Relaxed structures from a DFT study of N on O's site in a stack of amorphous HfO2 between TiN(111) electrodes with 5.2 more O per nm²

They can include metastable forms and reference structures, such as a clean host or a free molecule. Learned potentials proposed many of the starting structures, and made any amorphous part.

A periodic cell (Hf53N46O117Ti60), relaxed in r2SCAN:
276
Lattice="10.79 0 0 0.415 10.782 0 -0.3295 0.1799 26.0816" pbc="T T T"
Ti 8.06 1.802 0.023
Ti 6.741 6.808 0.041
Ti 4.764 8.987 0.035
Ti 7.633 9.754 0.022
Ti 5.932 3.964 0.057
N 8.491 0.122 1.107
N 0.566 0.831 1.098
N 3.448 1.542 1.09
N 6.364 2.257 1.101
N 9.278 3.006 1.128
N 1.382 3.725 1.065
N 4.261 4.45 1.072
N 7.221 5.135 1.118
N 10.109 5.876 1.106
N 2.235 6.606 1.072
N 5.122 7.314 1.148
N 8.022 8.034 1.103
N 10.935 8.738 1.064
N 3.057 9.496 1.066
N 5.987 10.199 1.136
Ti 6.792 0.608 2.307
Ti 9.703 1.31 2.274
Ti 1.804 2.028 2.272
Ti 4.715 2.751 2.287
Ti 7.611 3.472 2.309
Ti 10.527 4.206 2.285
Ti 2.641 4.927 2.257
Ti 5.528 5.632 2.296
Ti 8.449 6.351 2.3
Ti 0.567 7.08 2.253
Ti 3.473 7.783 2.283
Ti 6.384 8.505 2.321
Ti 9.293 9.225 2.299
Ti 1.405 9.955 2.278
Ti 4.306 10.675 2.286
N 2.236 0.364 3.539
N 0.156 2.515 3.537
N 3.058 3.23 3.527
N 0.978 5.4 3.532
N 3.887 6.12 3.545
N 9.703 7.548 3.54
N 1.819 8.282 3.531
N 10.537 10.421 3.543
N 5.14 1.073 3.566
N 8.044 1.795 3.561
N 5.966 3.946 3.56
N 8.87 4.668 3.559
N 6.798 6.83 3.57
N 4.724 9.002 3.561
N 7.632 9.697 3.575
Ti 8.46 0.128 4.819
Ti 0.573 0.83 4.795
Ti 3.481 1.543 4.832
Ti 6.379 2.262 4.833
Ti 9.291 2.983 4.816
Ti 1.419 3.716 4.779
Ti 4.308 4.43 4.773
Ti 7.23 5.17 4.827
Ti 10.087 5.865 4.802
Ti 2.225 6.594 4.779
Ti 5.151 7.329 4.833
Ti 8.062 8.007 4.838
Ti 10.952 8.74 4.803
Ti 3.081 9.472 4.816
Ti 5.985 10.186 4.85
N 2.646 4.888 5.908
N 6.816 0.592 6.012
N 9.691 1.327 5.983
N 1.832 2.043 5.992
N 4.731 2.742 6.006
N 7.633 3.481 6.019
N 10.536 4.188 6.013
N 5.566 5.647 5.984
N 8.448 6.325 6.014
N 0.576 7.096 5.976
N 3.5 7.808 5.987
N 9.307 9.217 5.999
N 1.396 9.935 6.002
N 4.343 10.67 6.041
N 6.4 8.494 6.082
Ti 1.038 5.425 7.026
Ti 3.854 6.06 7.009
Ti 2.251 0.34 7.135
Ti 0.181 2.465 7.099
Ti 3.103 3.285 7.12
Ti 5.944 3.97 7.14
Ti 9.698 7.508 7.056
Ti 1.895 8.306 7.126
Ti 7.672 9.728 7.147
Ti 10.493 10.473 7.107
Ti 5.217 1.082 7.185
Ti 8.023 1.796 7.153
Ti 8.84 4.675 7.201
Ti 6.822 6.764 7.205
Ti 4.634 9.029 7.251
O 1.417 3.689 8.22
O 3.49 1.592 8.337
O 5.074 7.229 8.342
O 6.426 2.401 8.396
O 9.291 2.938 8.389
O 4.288 4.539 8.357
O 10.938 8.719 8.441
O 0.507 0.825 8.516
O 7.164 4.995 8.514
O 10.236 5.9 8.488
N 3.072 9.527 8.489
O 6.16 10.055 8.454
O 8.582 0.229 8.555
O 2.277 6.268 8.618
O 8.154 8.093 8.608
Hf 1.425 9.891 9.635
Hf 0.911 4.762 9.81
Hf 4.07 6.251 9.754
Hf 9.522 1.564 9.912
Hf 9.947 7.56 9.889
Hf 6.723 3.646 10.127
Hf 3.566 0.958 10.197
Hf 7.001 9.141 10.174
O -0.005 3.176 10.616
O 5.082 2.277 10.773
O 7.782 1.989 10.874
O 5.165 4.918 10.857
O 5.732 7.807 10.943
O 5.436 10.465 10.881
O 10.784 6.146 10.972
O 10.602 0.297 11.062
O 0.658 8.551 11.083
O 3.142 7.306 11.183
O 8.585 8.078 11.189
O 2.802 10.299 11.206
O 2.586 2.284 11.307
O 2.278 4.836 11.367
O 7.902 4.979 11.393
O 7.725 10.187 11.891
Hf 4.312 8.932 12.017
Hf 6.227 1.146 12.17
Hf 4.063 3.505 12.218
Hf 1.425 6.78 12.321
Hf 0.961 3.027 12.477
Hf 6.265 5.784 12.487
Hf 1.014 10.114 12.731
O 9.799 2.573 13.012
Hf 8.98 4.507 13.13
O 0.228 4.876 13.07
O 2.463 8.663 13.103
Hf 8.709 8.837 13.143
O 1.258 1.114 13.322
O 5.159 10.317 13.345
O 4.807 2.11 13.538
O 4.751 4.9 13.526
O 7.432 7.243 13.454
O 10.616 7.833 13.46
O 4.84 7.641 13.606
O 9.972 10.475 13.644
O 2.448 3.329 13.952
O 7.024 1.286 14.135
O 2.044 6.413 14.262
Hf 9.111 1.479 14.61
Hf 6.174 3.54 14.555
O 8.327 3.429 14.769
O 9.224 5.763 14.822
O 7.604 9.417 14.862
Hf 3.244 8.141 14.967
Hf 5.402 0.185 15.079
Hf 2.082 1.425 15.209
Hf 6.329 7.54 15.164
O 2.156 10.013 15.181
Hf 0.062 6.782 15.371
Hf 2.859 4.746 15.54
O 6.573 5.591 15.587
O 0.035 1.357 15.738
O 5.044 9.1 15.761
O 4.621 3.856 15.875
O 4.072 6.599 15.98
O 3.869 0.973 16.059
O 10.14 8.654 16.053
O 0.966 5.179 16.295
Hf 8.434 4.756 16.462
O 1.718 7.642 16.459
O 8.412 1.075 16.565
O 2.148 2.901 16.559
O 6.915 3.318 16.765
Hf 8.578 9.788 16.837
Hf 1.129 9.545 16.897
O 7.168 8.156 17.029
O 6.657 10.793 17.182
O 9.816 3.491 17.297
O 9.749 6.212 17.383
Hf 5.375 4.82 17.562
O 1.603 0.516 17.662
O 3.226 5.02 17.696
O 3.347 9.056 17.671
Hf 10.509 1.643 17.849
Hf 5.375 9.236 17.932
O 10.359 10.441 17.859
O 7.301 5.479 17.97
Hf 2.976 7.019 18.118
Hf 7.097 1.865 18.19
Hf 3.134 1.958 18.212
O 5.108 2.805 18.325
Hf 0.435 4.743 18.251
O 5.046 7.067 18.316
Hf 8.246 7.137 18.59
O 8.551 9.219 18.826
O 1.131 8.763 18.861
O 1.019 2.838 19.015
O 4.526 10.877 18.99
O 8.986 1.708 19.24
O 1.516 6.091 19.353
Hf 2.627 10.136 19.505
O 7.219 3.426 19.726
O 9.848 4.721 19.844
O 5.1 5.048 19.8
O 6.262 1.107 19.894
O 5.933 8.873 19.886
Hf 10.282 9.516 19.895
O 0.505 0.303 20.138
O 3.359 2.778 20.084
O 3.359 7.892 20.089
O 7.482 6.664 20.33
Hf 5.326 3.087 20.442
Hf 5.328 6.894 20.538
Hf 8.884 3.156 20.775
Hf 1.74 1.893 20.913
Hf 5.554 10.622 20.95
Hf 9.482 6.382 21.132
Hf 1.921 6.852 21.223
O 0.086 7.916 21.151
O 3.25 10.824 21.475
O -0.099 2.637 21.855
O 4.934 1.619 22.013
O 3.66 6.1 21.961
O 10.073 10.242 22.006
O 8.533 4.75 22.146
O 0.604 5.565 22.16
O 7.304 10.267 22.203
O 7.772 2.134 22.334
O 5.628 4.09 22.415
O 5.056 9.126 22.439
O 2.5 3.377 22.451
O 6.224 6.837 22.46
O 8.873 7.683 22.62
O 1.893 8.437 22.559
Hf 8.461 0.466 23.202
Hf 7.05 8.528 23.159
Hf 10.715 8.623 23.218
Hf 0.679 3.838 23.287
Hf 3.784 4.684 23.344
Hf 3.359 9.563 23.314
Hf 7.123 5.299 23.398
Hf 5.976 2.292 23.515
O 8.936 9.488 24.509
O 1.013 9.992 24.605
O 6.618 0.757 24.691
O 4.4 2.988 24.7
O 7.19 3.657 24.728
O 2.246 5.055 24.655
O 5.189 5.654 24.712
O 9.337 1.451 24.782
O 1.356 2.355 24.757
O 10.189 4.361 24.804
O 7.978 6.5 24.802
O 0.18 7.312 24.771
O 3.27 8.089 24.802
O 3.947 10.833 24.781
O 6.135 8.686 24.916
Ti 1.84 0.602 25.965
Ti -0.21 2.662 26.045
Ti 2.692 3.365 26.04
Ti 0.628 5.633 26.014
Ti 3.569 6.383 26.027
Ti 9.333 7.677 26.041
Ti 1.504 8.461 26.022
Ti 10.263 10.604 26.027
Ti 4.753 1.23 26.055
Ti 8.586 4.842 26.071

A periodic cell (Hf53N46O117Ti60), relaxed in r2SCAN:
276
Lattice="10.79 0 0 0.415 10.782 0 -0.3295 0.1799 26.0816" pbc="T T T"
Ti 8.006 1.766 0.043
Ti 8.877 4.633 0.008
Ti 7.575 9.733 0.047
Ti 5.885 3.933 0.077
Ti 6.687 6.779 0.058
Ti 4.719 8.958 0.059
N 8.442 0.094 1.131
N 0.513 0.803 1.127
N 3.395 1.515 1.112
N 6.315 2.23 1.126
N 9.227 2.976 1.149
N 1.331 3.693 1.088
N 4.209 4.424 1.09
N 7.172 5.105 1.134
N 10.062 5.845 1.132
N 2.185 6.575 1.09
N 7.972 8.007 1.122
N 10.883 8.707 1.085
N 3.005 9.47 1.088
N 5.069 7.286 1.171
N 5.933 10.176 1.161
Ti 6.738 0.58 2.335
Ti 9.65 1.284 2.304
Ti 1.745 2.001 2.306
Ti 4.662 2.725 2.307
Ti 7.559 3.443 2.332
Ti 10.475 4.178 2.314
Ti 2.587 4.894 2.282
Ti 5.472 5.603 2.315
Ti 8.397 6.32 2.318
Ti 0.511 7.051 2.277
Ti 3.418 7.755 2.301
Ti 6.331 8.476 2.338
Ti 9.243 9.2 2.32
Ti 1.348 9.926 2.306
Ti 4.251 10.647 2.308
N 2.172 0.341 3.568
N 5.076 1.052 3.586
N 7.989 1.772 3.589
N 0.097 2.489 3.571
N 2.993 3.206 3.555
N 5.907 3.92 3.578
N 8.818 4.634 3.582
N 0.922 5.368 3.555
N 3.828 6.091 3.562
N 6.745 6.799 3.582
N 9.649 7.518 3.56
N 1.76 8.251 3.551
N 4.663 8.977 3.576
N 7.575 9.677 3.593
N 10.48 10.4 3.572
Ti 0.501 0.812 4.84
Ti 1.344 3.689 4.832
Ti 4.244 4.402 4.797
Ti 7.172 5.139 4.839
Ti 10.036 5.832 4.831
Ti 2.164 6.563 4.796
Ti 5.087 7.302 4.841
Ti 8.003 7.991 4.838
Ti 10.897 8.722 4.832
Ti 3.014 9.449 4.834
Ti 8.408 0.111 4.852
Ti 3.413 1.525 4.86
Ti 6.313 2.242 4.855
Ti 9.233 2.947 4.863
Ti 5.913 10.164 4.863
N 6.752 0.574 6.036
N 9.636 1.295 6.05
N 4.661 2.713 6.023
N 2.563 4.876 5.952
N 5.512 5.625 5.989
N 8.387 6.3 6.019
N 0.506 7.057 5.998
N 3.433 7.779 6.004
N 9.25 9.21 6.003
N 1.321 9.905 6.039
N 1.756 2.019 6.052
N 7.569 3.446 6.055
N 10.479 4.16 6.063
N 6.341 8.477 6.072
N 4.268 10.65 6.056
Ti 3.802 6.03 7.032
Ti 3.046 3.282 7.139
Ti 5.85 3.951 7.14
Ti 0.946 5.42 7.121
Ti 9.616 7.504 7.062
Ti 1.824 8.238 7.147
Ti 7.61 9.688 7.146
Ti 2.181 0.276 7.15
Ti 5.147 1.046 7.198
Ti 7.968 1.767 7.211
Ti 0.093 2.465 7.17
Ti 8.809 4.668 7.223
Ti 6.76 6.761 7.198
Ti 4.585 9.004 7.244
Ti 10.411 10.428 7.183
O 1.366 3.721 8.307
O 5.057 7.233 8.313
O 3.409 1.557 8.37
O 6.328 2.398 8.402
O 4.216 4.528 8.387
O 7.122 5.016 8.449
O 10.054 5.941 8.413
N 2.942 9.439 8.415
O 6.077 10.049 8.429
O 9.199 2.869 8.485
O 10.896 8.698 8.471
O 2.28 6.341 8.568
O 8.115 8.113 8.596
O 8.486 0.131 8.696
O 0.404 0.744 8.674
Hf 3.999 6.423 9.786
Hf 1.488 9.875 9.764
Hf 9.938 7.465 9.863
Hf 6.758 3.707 10.043
Hf 9.525 1.543 10.054
Hf 1.245 4.482 10.119
Hf 7.132 9.355 10.123
Hf 3.575 1.305 10.269
O 10.71 3.133 10.629
O 7.668 1.989 10.772
O 5.05 2.569 10.849
O 5.32 5.148 10.753
O 0.275 6.115 10.829
O 5.547 10.775 10.843
O 5.807 8.075 10.923
O 3.132 7.807 10.952
O 3.001 10.508 10.996
O 2.429 2.848 11.097
O 0.529 8.602 11.062
O 8.092 5.037 11.21
O 8.558 8.037 11.186
O 2.722 5.374 11.334
O 0.109 0.609 11.465
Hf 4.421 9.204 11.939
O 7.839 10.295 11.901
Hf 6.244 1.275 12.174
Hf 4.08 3.934 12.177
Hf 1.521 7.079 12.165
Hf 6.567 5.957 12.264
Hf 0.764 2.642 12.578
O 9.418 2.461 12.69
O 0.28 4.553 12.872
Hf 9.024 4.439 13.002
O 2.493 8.883 13.019
Hf 8.794 8.843 13.097
O 2.255 1.106 13.18
Hf 1.228 10.483 13.275
O 5.071 5.189 13.417
O 10.585 7.707 13.419
O 5.301 10.553 13.352
O 4.753 2.407 13.49
O 7.433 7.345 13.535
O 4.824 7.922 13.535
O 2.597 3.754 13.784
O 10.006 10.401 13.76
O 6.974 1.4 14.139
O 2.047 6.564 14.174
O 0.308 1.642 14.441
Hf 6.277 3.675 14.441
Hf 9.096 1.485 14.51
O 8.399 3.438 14.726
Hf 3.083 2.012 14.811
O 9.343 5.673 14.79
Hf 3.269 8.221 14.863
O 7.741 9.518 14.893
Hf 6.1 10.826 15.126
Hf 6.222 7.401 15.18
O 2.002 9.893 15.183
Hf 0.109 6.765 15.309
Hf 2.89 4.983 15.525
O 6.65 5.481 15.629
O 4.589 3.838 15.707
O 4.258 6.635 15.717
O 5.103 9.096 15.8
O 4.202 0.978 16.117
O 10.245 8.554 16.105
O 0.996 5.125 16.264
O 2.297 2.845 16.434
Hf 8.521 4.666 16.435
O 8.748 1.02 16.501
O 1.858 7.518 16.507
O 6.969 3.207 16.727
Hf 8.695 9.715 16.836
O 7.236 8.085 16.962
Hf 1.229 9.427 16.992
O 9.894 3.357 17.288
O 6.858 10.761 17.264
O 9.776 6.117 17.397
Hf 5.452 4.702 17.527
O 3.361 5.12 17.584
O 1.572 0.473 17.666
O 3.375 9.047 17.722
O 10.428 10.326 17.904
O 7.352 5.368 17.964
Hf 5.435 9.202 17.958
Hf 10.52 1.541 18.055
Hf 3.155 1.874 18.133
Hf 7.126 1.83 18.227
Hf 3.021 7.026 18.223
O 5.14 2.773 18.288
Hf 0.412 4.724 18.252
O 5.1 7.094 18.276
Hf 8.264 7.053 18.572
O 8.592 9.124 18.83
O 1.063 2.828 19.007
O 1.202 8.677 18.973
O 4.552 10.844 18.991
O 8.977 1.631 19.323
O 1.586 5.992 19.373
Hf 2.649 10.136 19.55
O 7.229 3.384 19.737
O 5.11 5.027 19.751
O 6.249 1.101 19.91
O 9.851 4.664 19.856
O 5.958 8.849 19.917
Hf 10.288 9.434 19.937
O 3.382 2.74 20.011
O 0.477 0.34 20.076
O 3.418 7.84 20.145
O 7.483 6.606 20.316
Hf 5.321 3.065 20.45
Hf 5.367 6.852 20.548
Hf 1.76 1.914 20.902
Hf 8.865 3.14 20.855
Hf 5.559 10.6 20.982
Hf 9.47 6.337 21.155
O 0.071 7.851 21.185
Hf 1.925 6.803 21.256
O 3.216 10.819 21.486
O -0.096 2.614 21.859
O 4.916 1.6 22.017
O 3.655 6.043 21.976
O 10.07 10.202 21.999
O 8.501 4.722 22.171
O 0.596 5.523 22.169
O 7.299 10.241 22.204
O 7.757 2.102 22.358
O 2.492 3.329 22.435
O 5.61 4.061 22.405
O 6.217 6.827 22.462
O 5.042 9.134 22.471
O 8.847 7.653 22.616
O 1.878 8.411 22.559
Hf 8.456 0.427 23.217
Hf 7.039 8.515 23.193
Hf 10.696 8.581 23.245
Hf 0.673 3.802 23.333
Hf 3.335 9.534 23.348
Hf 3.765 4.635 23.37
Hf 7.08 5.28 23.437
Hf 5.955 2.262 23.541
O 8.891 9.451 24.498
O 2.194 5.008 24.645
O 0.964 9.956 24.612
O 6.583 0.711 24.695
O 4.362 2.957 24.709
O 7.152 3.625 24.741
O 5.164 5.625 24.709
O 9.297 1.42 24.799
O 1.316 2.319 24.769
O 10.141 4.326 24.808
O 7.942 6.49 24.815
O 0.138 7.271 24.786
O 3.229 8.061 24.813
O 3.898 10.812 24.806
O 6.088 8.656 24.935
Ti 1.787 0.573 25.993
Ti 0.576 5.599 26.035
Ti 3.527 6.354 26.043
Ti 1.452 8.436 26.047
Ti 4.713 1.206 26.071
Ti 10.531 2.631 26.068
Ti 2.647 3.337 26.064
Ti 9.286 7.641 26.067
Ti 10.218 10.576 26.053

A periodic cell (Hf53N46O117Ti60), relaxed in r2SCAN:
276
Lattice="10.79 0 0 0.415 10.782 0 -0.3295 0.1799 26.0816" pbc="T T T"
Ti 8.08 1.873 0.01
Ti 5.948 4.027 0.049
Ti 6.764 6.874 0.036
Ti 4.787 9.062 0.028
Ti 7.655 9.82 0.017
N 10.954 8.81 1.049
N 8.515 0.194 1.095
N 0.588 0.908 1.092
N 3.466 1.618 1.083
N 6.385 2.326 1.094
N 9.296 3.081 1.12
N 1.397 3.796 1.058
N 4.28 4.521 1.067
N 7.238 5.202 1.109
N 10.127 5.949 1.089
N 2.255 6.678 1.06
N 5.142 7.387 1.136
N 8.043 8.103 1.098
N 3.077 9.568 1.058
N 6.013 10.269 1.131
Ti 2.66 5 2.248
Ti 0.586 7.16 2.242
Ti 6.811 0.683 2.304
Ti 9.722 1.386 2.262
Ti 1.822 2.109 2.269
Ti 4.737 2.831 2.28
Ti 7.634 3.546 2.301
Ti 10.546 4.285 2.269
Ti 5.546 5.706 2.286
Ti 8.469 6.425 2.289
Ti 3.493 7.861 2.269
Ti 6.409 8.582 2.312
Ti 9.316 9.299 2.287
Ti 1.425 10.033 2.266
Ti 4.331 10.752 2.274
N 2.259 0.457 3.519
N 0.176 2.607 3.528
N 3.079 3.319 3.52
N 8.89 4.751 3.546
N 1 5.487 3.513
N 3.911 6.202 3.528
N 9.724 7.634 3.532
N 1.842 8.37 3.513
N 4.753 9.089 3.543
N 10.559 10.509 3.529
N 5.162 1.158 3.556
N 8.067 1.875 3.553
N 5.986 4.028 3.551
N 6.827 6.911 3.557
N 7.658 9.78 3.561
Ti 2.254 6.681 4.749
Ti 8.485 0.209 4.806
Ti 0.597 0.928 4.787
Ti 3.505 1.641 4.818
Ti 6.401 2.353 4.83
Ti 9.318 3.086 4.795
Ti 1.445 3.819 4.775
Ti 4.328 4.524 4.765
Ti 7.246 5.255 4.82
Ti 10.114 5.952 4.789
Ti 5.188 7.422 4.811
Ti 8.082 8.112 4.833
Ti 10.978 8.842 4.792
Ti 3.111 9.587 4.789
Ti 6.008 10.275 4.835
N 2.666 5.002 5.918
N 0.614 7.19 5.942
N 3.535 7.923 5.949
N 6.836 0.679 6.007
N 9.726 1.403 5.985
N 1.851 2.148 5.99
N 4.754 2.84 6.003
N 7.65 3.568 5.995
N 10.551 4.302 5.992
N 5.585 5.742 5.967
N 8.488 6.417 6.016
N 9.337 9.315 5.999
N 1.428 10.055 5.954
N 4.345 10.776 6.029
N 6.436 8.584 6.066
Ti 1.025 5.523 7.006
Ti 3.896 6.197 6.983
Ti 9.757 7.613 7.049
Ti 1.919 8.428 7.045
Ti 2.231 0.442 7.148
Ti 8.05 1.898 7.125
Ti 0.184 2.597 7.078
Ti 3.127 3.383 7.119
Ti 5.979 4.08 7.127
Ti 10.572 10.548 7.118
Ti 5.216 1.171 7.174
Ti 8.842 4.724 7.199
Ti 6.853 6.852 7.183
Ti 4.731 9.144 7.195
Ti 7.706 9.831 7.153
O 1.465 3.864 8.233
O 3.49 1.686 8.326
O 6.439 2.461 8.349
O 5.148 7.338 8.332
O 8.574 0.242 8.448
O 0.464 1.015 8.396
O 9.294 3.033 8.395
O 4.257 4.681 8.356
O 7.179 5.053 8.516
O 10.259 5.936 8.464
O 0.26 8.677 8.508
N 3.156 9.731 8.482
O 6.184 10.128 8.483
O 2.397 6.768 8.58
O 8.149 8.149 8.598
Hf 4.237 6.262 9.74
Hf 2.01 8.633 9.743
Hf 9.649 1.433 9.783
Hf 0.76 4.644 9.894
Hf 9.864 7.55 9.861
Hf 3.449 0.744 10.085
Hf 6.782 3.552 10.122
Hf 6.911 9.066 10.178
O 5.058 2.159 10.687
O 10.73 3.076 10.665
O 7.803 1.885 10.812
O 5.204 4.833 10.829
O 5.622 7.699 10.938
O 5.352 10.363 10.93
O 10.676 6.095 10.962
O 10.534 0.305 11.103
O 3.007 7.31 11.051
O 8.462 7.966 11.185
O 0.488 8.46 11.206
O 2.749 10.059 11.17
O 2.561 2.11 11.27
O 2.241 4.746 11.298
O 7.937 4.871 11.416
O 7.643 10.083 11.89
Hf 6.26 1.122 12.082
Hf 4.06 3.389 12.108
Hf 4.284 8.858 12.126
Hf 1.252 6.642 12.427
Hf 0.984 2.848 12.492
Hf 6.297 5.641 12.502
Hf 0.965 10.071 12.578
O 0.232 4.751 13.018
O 9.841 2.446 13.092
O 2.378 8.522 13.13
Hf 8.665 8.722 13.133
Hf 8.992 4.358 13.156
O 1.307 0.972 13.348
O 4.816 2.023 13.433
O 4.754 4.755 13.466
O 7.398 7.133 13.489
O 10.488 7.588 13.524
O 4.958 10.194 13.452
O 4.795 7.51 13.634
O 9.956 10.328 13.632
O 2.427 3.224 13.943
O 6.992 1.174 14.098
O 1.993 6.28 14.31
Hf 6.142 3.409 14.533
Hf 9.086 1.331 14.621
O 8.289 3.284 14.779
O 9.234 5.587 14.838
O 7.566 9.327 14.857
Hf 3.201 8.041 14.987
Hf 5.811 10.846 15.085
Hf 2.075 1.274 15.237
Hf 6.29 7.43 15.194
O 2.221 9.905 15.271
Hf 10.792 6.688 15.469
Hf 2.811 4.616 15.552
O 6.545 5.481 15.582
O 0.014 1.199 15.761
O 5.024 8.987 15.802
O 4.598 3.765 15.854
O 4.042 6.495 16.015
O 3.897 0.911 16.061
O 10.121 8.582 16.087
O 0.951 5.092 16.355
O 2.123 2.796 16.549
Hf 8.403 4.63 16.466
O 1.693 7.56 16.493
O 8.372 0.984 16.568
O 6.881 3.22 16.766
Hf 1.113 9.472 16.924
Hf 8.551 9.703 16.86
O 7.163 8.064 17.034
O 6.635 10.702 17.199
O 9.801 3.406 17.315
O 9.718 6.135 17.374
Hf 5.354 4.738 17.537
O 1.599 0.453 17.676
O 3.219 4.909 17.718
O 3.324 8.983 17.709
Hf 10.502 1.569 17.873
O 10.329 10.378 17.881
O 7.281 5.393 17.964
Hf 5.349 9.168 17.959
Hf 2.979 6.928 18.117
Hf 7.077 1.787 18.203
Hf 3.123 1.912 18.224
O 5.094 2.741 18.333
Hf 0.41 4.681 18.294
O 5.047 7.012 18.321
Hf 8.225 7.05 18.594
O 8.518 9.144 18.841
O 1.102 8.727 18.894
O 1.006 2.794 19.025
O 4.506 10.828 19.003
O 8.968 1.651 19.258
O 1.507 6.042 19.359
Hf 2.606 10.096 19.516
O 7.205 3.379 19.719
O 5.078 5 19.791
O 6.247 1.062 19.909
O 9.814 4.699 19.851
O 5.904 8.832 19.926
Hf 10.247 9.497 19.902
O 0.48 0.288 20.119
O 3.346 2.741 20.091
O 3.352 7.845 20.082
O 7.462 6.598 20.337
Hf 5.312 3.061 20.443
Hf 5.309 6.843 20.537
Hf 8.858 3.131 20.778
Hf 1.726 1.866 20.916
Hf 5.526 10.6 20.969
Hf 9.47 6.368 21.153
Hf 1.911 6.851 21.219
O 0.068 7.907 21.161
O 3.217 10.825 21.481
O -0.115 2.622 21.857
O 3.651 6.092 21.95
O 4.924 1.613 22.028
O 10.061 10.256 22.002
O 0.587 5.558 22.148
O 8.527 4.737 22.161
O 7.299 10.276 22.21
O 7.755 2.14 22.331
O 2.488 3.39 22.448
O 5.627 4.103 22.406
O 6.197 6.861 22.454
O 1.891 8.438 22.547
O 5.026 9.171 22.489
O 8.855 7.706 22.605
Hf 8.456 0.482 23.212
Hf 7.023 8.542 23.153
Hf 10.711 8.646 23.201
Hf 0.663 3.838 23.271
Hf 3.777 4.69 23.343
Hf 3.309 9.615 23.339
Hf 7.114 5.327 23.396
Hf 5.972 2.316 23.512
O 8.979 9.523 24.518
O 2.258 5.11 24.65
O 1.068 10.045 24.566
O 6.642 0.797 24.692
O 4.405 3.035 24.703
O 7.199 3.698 24.721
O 5.196 5.696 24.699
O 9.354 1.507 24.764
O 1.371 2.407 24.76
O 10.208 4.42 24.798
O 7.976 6.557 24.784
O 0.194 7.365 24.769
O 3.283 8.141 24.808
O 3.965 10.897 24.781
O 6.155 8.749 24.922
Ti 1.861 0.668 25.96
Ti 4.772 1.29 26.047
Ti -0.198 2.73 26.041
Ti 2.709 3.439 26.037
Ti 0.65 5.694 26.003
Ti 3.591 6.441 26.017
Ti 9.346 7.747 26.031
Ti 1.523 8.532 26.013
Ti 10.294 10.672 26.014
Ti 8.598 4.908 26.055
